Relaxed structures from a DFT study of Al(MeCp)I adsorbed on Al/Sc-terminated Al3Sc(111)

They can include metastable forms and reference structures, such as a clean host or a free molecule. Learned potentials proposed many of the starting structures, and made any amorphous part.

A slab (Al49C6H7ISc16), relaxed in rev-vdW-DF2 with the first 32 atoms held:
79
Lattice="11.5808 0 0 -5.7904 10.0292 0 0 0 25" pbc="T T F"
Sc 0 0 6
Al 2.895 0 6
Sc 5.79 0 6
Al 8.686 0 6
Al -1.448 2.507 6
Al 1.448 2.507 6
Al 4.343 2.507 6
Al 7.238 2.507 6
Sc -2.895 5.015 6
Al 0 5.015 6
Sc 2.895 5.015 6
Al 5.79 5.015 6
Al -4.343 7.522 6
Al -1.448 7.522 6
Al 1.448 7.522 6
Al 4.343 7.522 6
Al 1.448 0.836 8.364
Al 4.343 0.836 8.364
Al 7.238 0.836 8.364
Al 10.133 0.836 8.364
Sc 0 3.343 8.364
Al 2.895 3.343 8.364
Sc 5.79 3.343 8.364
Al 8.686 3.343 8.364
Al -1.448 5.85 8.364
Al 1.448 5.85 8.364
Al 4.343 5.85 8.364
Al 7.238 5.85 8.364
Sc -2.895 8.358 8.364
Al 0 8.358 8.364
Sc 2.895 8.358 8.364
Al 5.79 8.358 8.364
Sc 2.888 1.679 10.704
Sc 8.683 1.677 10.717
Sc -0.019 6.681 10.684
Sc 5.792 6.69 10.726
Al 0.003 1.717 10.765
Al 5.781 1.7 10.805
Al -1.42 4.162 10.76
Al 1.439 4.175 10.783
Al 4.343 4.176 10.789
Al 7.203 4.163 10.767
Al -2.901 6.727 10.764
Al 2.896 6.72 10.797
Al -4.309 9.185 10.762
Al -1.463 9.199 10.789
Al 1.447 9.205 10.766
Al 4.317 9.189 10.758
Al 1.321 7.487 13.024
Sc 0.02 0.016 13.055
Sc -2.89 5.012 13.051
Al 2.926 9.966 13.138
Al 2.9 0 13.242
Al -1.423 2.523 13.24
Al 1.428 2.51 13.222
Al 4.375 2.509 13.199
Al 7.236 2.545 13.205
Al -0.032 4.962 13.195
Sc 2.908 5.046 13.236
Al 5.832 4.956 13.179
Al -1.5 7.518 13.168
Al 4.495 7.536 13.226
Al -4.282 7.563 13.239
Sc 0.038 10.02 13.261
Al 2.704 7.391 15.156
H 5.666 0.876 15.753
C 0.382 9.962 15.993
H 9.477 0.704 16.109
H 8.134 1.873 16.093
H -1.326 8.496 16.055
C -0.267 8.697 16.209
I 3.112 4.933 16.262
C 1.723 9.857 16.368
C 8.492 0.939 16.548
C 0.663 7.798 16.701
C 1.964 8.476 16.764
H 0.478 6.766 16.992
H 2.698 8.242 17.545
H 8.657 1.129 17.623

A slab (Al49C6H7ISc16), relaxed in rev-vdW-DF2 with the first 32 atoms held:
79
Lattice="11.5808 0 0 -5.7904 10.0292 0 0 0 25" pbc="T T F"
Sc 0 0 6
Al 2.895 0 6
Sc 5.79 0 6
Al 8.686 0 6
Al -1.448 2.507 6
Al 1.448 2.507 6
Al 4.343 2.507 6
Al 7.238 2.507 6
Sc -2.895 5.015 6
Al 0 5.015 6
Sc 2.895 5.015 6
Al 5.79 5.015 6
Al -4.343 7.522 6
Al -1.448 7.522 6
Al 1.448 7.522 6
Al 4.343 7.522 6
Al 1.448 0.836 8.364
Al 4.343 0.836 8.364
Al 7.238 0.836 8.364
Al 10.133 0.836 8.364
Sc 0 3.343 8.364
Al 2.895 3.343 8.364
Sc 5.79 3.343 8.364
Al 8.686 3.343 8.364
Al -1.448 5.85 8.364
Al 1.448 5.85 8.364
Al 4.343 5.85 8.364
Al 7.238 5.85 8.364
Sc -2.895 8.358 8.364
Al 0 8.358 8.364
Sc 2.895 8.358 8.364
Al 5.79 8.358 8.364
Sc 2.887 1.674 10.696
Sc 8.684 1.68 10.713
Al -1.443 4.165 10.748
Al -2.904 6.692 10.739
Sc 5.803 6.685 10.714
Al 1.457 9.215 10.745
Al -0.008 1.709 10.762
Al 5.781 1.691 10.793
Al 1.421 4.168 10.782
Al 4.35 4.174 10.78
Al 7.19 4.154 10.765
Sc 0.009 6.695 10.791
Al 2.914 6.696 10.752
Al -4.317 9.174 10.761
Al -1.471 9.188 10.784
Al 4.309 9.174 10.77
Sc 8.652 4.987 13.045
Sc -5.79 10.028 13.04
Sc 2.874 5.023 13.136
Al 1.618 7.581 13.061
Al 8.713 0 13.219
Al 1.423 2.486 13.199
Al 4.353 2.502 13.217
Al -0.088 4.925 13.222
Al 5.776 4.976 13.238
Al -1.553 7.453 13.161
Al 4.395 7.531 13.249
Al -2.944 10.023 13.178
Sc 0 9.985 13.16
Al 7.208 2.504 13.253
Al 10.132 2.5 13.254
Al -4.323 7.532 13.269
Al 1.153 5.967 15.395
I -0.353 8.628 15.759
H 3.845 4.417 15.851
H 4.559 7.071 16.185
H 1.561 3.035 16.251
C 2.957 4.78 16.373
C 1.773 4.035 16.624
C 2.826 6.071 16.981
C 3.867 7.142 17.038
H 3.417 8.146 17.03
C 0.874 4.863 17.337
C 1.53 6.121 17.567
H -0.131 4.599 17.658
H 4.463 7.047 17.959
H 1.115 6.968 18.107

A slab (Al49C6H7ISc16), relaxed in rev-vdW-DF2 with the first 32 atoms held:
79
Lattice="11.5808 0 0 -5.7904 10.0292 0 0 0 25" pbc="T T F"
Sc 0 0 6
Al 2.895 0 6
Sc 5.79 0 6
Al 8.686 0 6
Al -1.448 2.507 6
Al 1.448 2.507 6
Al 4.343 2.507 6
Al 7.238 2.507 6
Sc -2.895 5.015 6
Al 0 5.015 6
Sc 2.895 5.015 6
Al 5.79 5.015 6
Al -4.343 7.522 6
Al -1.448 7.522 6
Al 1.448 7.522 6
Al 4.343 7.522 6
Al 1.448 0.836 8.364
Al 4.343 0.836 8.364
Al 7.238 0.836 8.364
Al 10.133 0.836 8.364
Sc 0 3.343 8.364
Al 2.895 3.343 8.364
Sc 5.79 3.343 8.364
Al 8.686 3.343 8.364
Al -1.448 5.85 8.364
Al 1.448 5.85 8.364
Al 4.343 5.85 8.364
Al 7.238 5.85 8.364
Sc -2.895 8.358 8.364
Al 0 8.358 8.364
Sc 2.895 8.358 8.364
Al 5.79 8.358 8.364
Sc 2.91 1.664 10.682
Sc 8.684 1.674 10.729
Sc -0.01 6.691 10.721
Sc 5.784 6.682 10.706
Al -0.01 1.676 10.766
Al 5.794 1.712 10.765
Al -1.435 4.168 10.761
Al 1.418 4.168 10.791
Al 4.344 4.183 10.779
Al 7.193 4.163 10.772
Al -2.908 6.727 10.765
Al 2.894 6.702 10.794
Al -4.343 9.181 10.79
Al -1.485 9.171 10.769
Al 1.469 9.174 10.756
Al 4.327 9.175 10.79
Al 1.541 2.404 13.033
Sc 5.786 0.005 13.051
Sc 8.658 5.034 13.064
Sc -0.016 0.035 13.242
Al 4.41 2.509 13.172
Al -1.434 2.587 13.165
Sc 2.859 4.996 13.233
Al 5.787 4.991 13.211
Al -0.088 5.162 13.204
Al 4.324 7.542 13.21
Al -1.508 7.561 13.246
Al 1.469 7.579 13.192
Al -2.887 9.982 13.192
Al 2.852 9.988 13.151
Al 7.223 2.523 13.264
Al -4.355 7.544 13.255
Al 0.868 3.715 15.123
H 5.552 9.34 15.76
H 8.999 0.675 15.903
C 11.24 0.385 15.959
C 9.99 1.103 16.066
H -2.2 4.35 16.183
C 0.684 1.235 16.336
I 2.992 4.944 16.276
H 1.738 0.978 16.43
C -1.348 2.392 16.503
C 0.104 2.549 16.648
H 8.204 3.094 16.646
C 9.229 3.451 16.813
H 0.499 3.108 17.507
H 9.312 3.788 17.86

A slab (Al49C6H7ISc16), relaxed in rev-vdW-DF2 with the first 32 atoms held:
79
Lattice="11.5808 0 0 -5.7904 10.0292 0 0 0 25" pbc="T T F"
Sc 0 0 6
Al 2.895 0 6
Sc 5.79 0 6
Al 8.686 0 6
Al -1.448 2.507 6
Al 1.448 2.507 6
Al 4.343 2.507 6
Al 7.238 2.507 6
Sc -2.895 5.015 6
Al 0 5.015 6
Sc 2.895 5.015 6
Al 5.79 5.015 6
Al -4.343 7.522 6
Al -1.448 7.522 6
Al 1.448 7.522 6
Al 4.343 7.522 6
Al 1.448 0.836 8.364
Al 4.343 0.836 8.364
Al 7.238 0.836 8.364
Al 10.133 0.836 8.364
Sc 0 3.343 8.364
Al 2.895 3.343 8.364
Sc 5.79 3.343 8.364
Al 8.686 3.343 8.364
Al -1.448 5.85 8.364
Al 1.448 5.85 8.364
Al 4.343 5.85 8.364
Al 7.238 5.85 8.364
Sc -2.895 8.358 8.364
Al 0 8.358 8.364
Sc 2.895 8.358 8.364
Al 5.79 8.358 8.364
Sc 2.902 1.659 10.714
Sc 8.676 1.668 10.712
Al -1.467 4.161 10.738
Sc 5.782 6.691 10.695
Al -1.454 9.2 10.737
Al -0.001 1.714 10.771
Al 5.787 1.725 10.765
Al 1.451 4.159 10.751
Al 4.347 4.173 10.781
Al 7.215 4.177 10.792
Al -2.903 6.71 10.786
Sc -0.003 6.675 10.794
Al 2.89 6.72 10.787
Al -4.316 9.181 10.759
Al 1.464 9.193 10.754
Al 4.307 9.184 10.759
Sc 5.798 0.042 13.047
Sc 11.579 0 13.038
Al 0.02 4.825 13.035
Sc 2.873 5.03 13.138
Al 8.689 0.003 13.244
Al 4.367 2.541 13.245
Al 10.14 2.481 13.229
Sc -2.862 5.037 13.158
Al 5.799 5.005 13.208
Al -4.371 7.569 13.17
Al -1.438 7.647 13.165
Al 4.345 7.551 13.2
Al 1.466 2.448 13.25
Al 7.224 2.534 13.253
Al 1.482 7.635 13.265
Al -2.894 10.003 13.266
Al 1.114 5.878 15.389
I -1.916 6.114 15.75
H 4.161 5.144 15.905
H 4.029 7.958 16.091
H 2.317 3.216 16.316
C 3.205 5.273 16.414
C 2.243 4.249 16.651
C 2.73 6.489 16.986
C 3.442 7.802 17.01
H 2.739 8.641 17.11
C 1.148 4.823 17.34
C 1.444 6.218 17.536
H 0.24 4.312 17.649
H 4.142 7.844 17.86
H 0.808 6.939 18.047

A slab (Al49C6H7ISc16), relaxed in rev-vdW-DF2 with the first 32 atoms held:
79
Lattice="11.5808 0 0 -5.7904 10.0292 0 0 0 25" pbc="T T F"
Sc 0 0 6
Al 2.895 0 6
Sc 5.79 0 6
Al 8.686 0 6
Al -1.448 2.507 6
Al 1.448 2.507 6
Al 4.343 2.507 6
Al 7.238 2.507 6
Sc -2.895 5.015 6
Al 0 5.015 6
Sc 2.895 5.015 6
Al 5.79 5.015 6
Al -4.343 7.522 6
Al -1.448 7.522 6
Al 1.448 7.522 6
Al 4.343 7.522 6
Al 1.448 0.836 8.364
Al 4.343 0.836 8.364
Al 7.238 0.836 8.364
Al 10.133 0.836 8.364
Sc 0 3.343 8.364
Al 2.895 3.343 8.364
Sc 5.79 3.343 8.364
Al 8.686 3.343 8.364
Al -1.448 5.85 8.364
Al 1.448 5.85 8.364
Al 4.343 5.85 8.364
Al 7.238 5.85 8.364
Sc -2.895 8.358 8.364
Al 0 8.358 8.364
Sc 2.895 8.358 8.364
Al 5.79 8.358 8.364
Sc 8.679 1.677 10.696
Al 1.437 4.184 10.739
Al 4.356 4.184 10.745
Sc 0.007 6.677 10.715
Sc 5.782 6.683 10.712
Al -4.356 9.175 10.747
Al -0.007 1.694 10.784
Sc 2.892 1.66 10.791
Al 5.787 1.7 10.781
Al -1.418 4.166 10.762
Al 7.202 4.168 10.762
Al -2.895 6.726 10.771
Al 2.892 6.74 10.764
Al -1.447 9.173 10.752
Al 1.455 9.19 10.78
Al 4.321 9.192 10.794
Sc -2.894 5.016 13.041
Sc 2.902 5.058 13.045
Sc 5.771 0.013 13.135
Al -2.858 9.855 13.065
Sc 0.037 0.022 13.161
Al 7.244 2.541 13.195
Al -1.466 2.552 13.18
Al 1.453 2.633 13.16
Al 4.378 2.633 13.214
Al -4.329 7.499 13.217
Al 1.474 7.553 13.236
Al 2.903 10.023 13.222
Al 0 4.993 13.271
Al 5.797 5.021 13.253
Al -1.429 7.474 13.256
Al 4.331 7.549 13.252
Al 4.113 1.083 15.393
I 1.047 0.986 15.759
H 0.821 9.3 15.879
H 7.012 1.924 16.181
H -1.396 7.652 16.263
C 0.152 9.999 16.385
C 6.175 1.358 16.583
C -1.082 9.643 17.023
C -1.67 8.273 17.13
H -2.768 8.308 17.19
C 5.076 1.893 17.293
C 4.172 0.814 17.576
H 4.932 2.934 17.57
H -1.298 7.764 18.034
H 3.24 0.89 18.13
